Relaxed structures from a DFT study of the aqueous cleavage of the Si-H bond of Si(SiH3)F2-H (a cluster model of silicon) by water; 3 further explicit waters

They can include metastable forms and fragments. Learned potentials proposed many of the starting structures.

The reactants' complex (2 F, 12 H, 4 O and 2 Si atoms, singlet), relaxed in B3LYP-D4 in a continuum of water:
20
pbc="F F F"
F -1.031 2.983 1.869
Si -0.672 1.449 1.409
F 0.087 1.738 0.002
Si -2.729 0.369 1.113
H 0.299 1.023 2.429
O 0.044 -0.926 0.685
O 2.748 -0.495 0.287
O -0.312 -1.341 -1.952
O 2.24 -0.446 -2.422
H -2.806 -0.795 2.031
H -2.845 -0.092 -0.292
H -3.85 1.298 1.415
H -0.201 -1.704 1.21
H 1.808 -0.646 0.548
H 2.986 0.356 0.684
H 2.507 -0.386 -1.471
H -0.966 -0.716 -2.301
H -0.168 -1.148 -0.263
H 2.294 0.461 -2.757
H 0.569 -0.98 -2.227

The products' complex (2 F, 12 H, 4 O and 2 Si atoms, singlet), relaxed in B3LYP-D4 in a continuum of water:
20
pbc="F F F"
F 2.648 -0.502 -2.159
Si 1.415 -0.952 -1.212
F 2.169 -1.751 -0.023
Si -0.059 -2.341 -2.369
H -0.395 -1.515 2.402
O -2.024 0.725 -0.008
O 1.398 1.797 1.384
O -1.172 2.209 2.158
O 0.681 0.349 -0.615
H -0.69 -1.56 -3.461
H 0.69 -3.491 -2.931
H -1.094 -2.819 -1.421
H -1.118 0.554 -0.346
H -2.453 1.257 -0.696
H 0.499 2.017 1.749
H 1.794 2.646 1.133
H -1.405 1.732 2.969
H -0.343 -0.969 1.874
H -1.578 1.684 1.424
H 1.036 0.93 0.147

An intermediate (2 F, 12 H, 4 O and 2 Si atoms, singlet), relaxed in B3LYP-D4 in a continuum of water:
20
pbc="F F F"
F 1.178 -1.587 2.447
Si 1.422 -1.281 0.739
F 1.704 -0.929 -0.977
Si -0.748 -2.091 0.31
H 2.656 -2.105 0.75
O -2.254 1.796 0.714
O 0.279 0.773 -2.471
O 1.584 0.398 1.051
O 0.128 2.052 -0.262
H -1.142 -2.118 -1.126
H -1.75 -1.237 1.017
H -0.933 -3.472 0.843
H -2.953 2.042 0.086
H -2.417 0.858 0.914
H 0.822 1.196 -3.155
H 0.139 1.638 -1.204
H 0.847 0.071 -2.074
H 1.529 0.606 1.997
H 0.729 1.432 0.297
H -0.821 1.959 0.104

An intermediate (2 F, 12 H, 4 O and 2 Si atoms, singlet), relaxed in B3LYP-D4 in a continuum of water:
20
pbc="F F F"
F -0.777 -1.796 2.382
Si -0.439 -2.181 0.822
F 0.106 -3.733 1.217
Si 1.586 -1.354 -0.033
H -1.566 -2.649 -0.006
O -1.273 -0.349 0.443
O 0.175 2.585 -1.281
O -0.056 1.867 1.428
O -1.405 0.497 -2.074
H 2.692 -2.344 0.051
H 1.406 -0.977 -1.462
H 1.995 -0.13 0.708
H -0.866 0.445 0.877
H -1.373 -0.106 -0.526
H 0.173 2.398 -0.315
H 1.105 2.519 -1.547
H -0.542 2.465 2.019
H 0.777 1.67 1.888
H -0.923 -0.09 -2.677
H -0.795 1.262 -1.914

A reactant or product on its own (2 F, 4 H, 1 O and 2 Si atoms, singlet), relaxed in B3LYP-D4 in a continuum of water:
9
pbc="F F F"
O -1.196 1.135 -1.026
Si -0.057 -0.004 -0.84
F -0.534 -1.369 -1.561
F 1.257 0.402 -1.687
Si 0.439 -0.342 1.413
H -1.529 1.411 -1.896
H 0.982 0.92 1.968
H -0.807 -0.726 2.118
H 1.445 -1.427 1.511
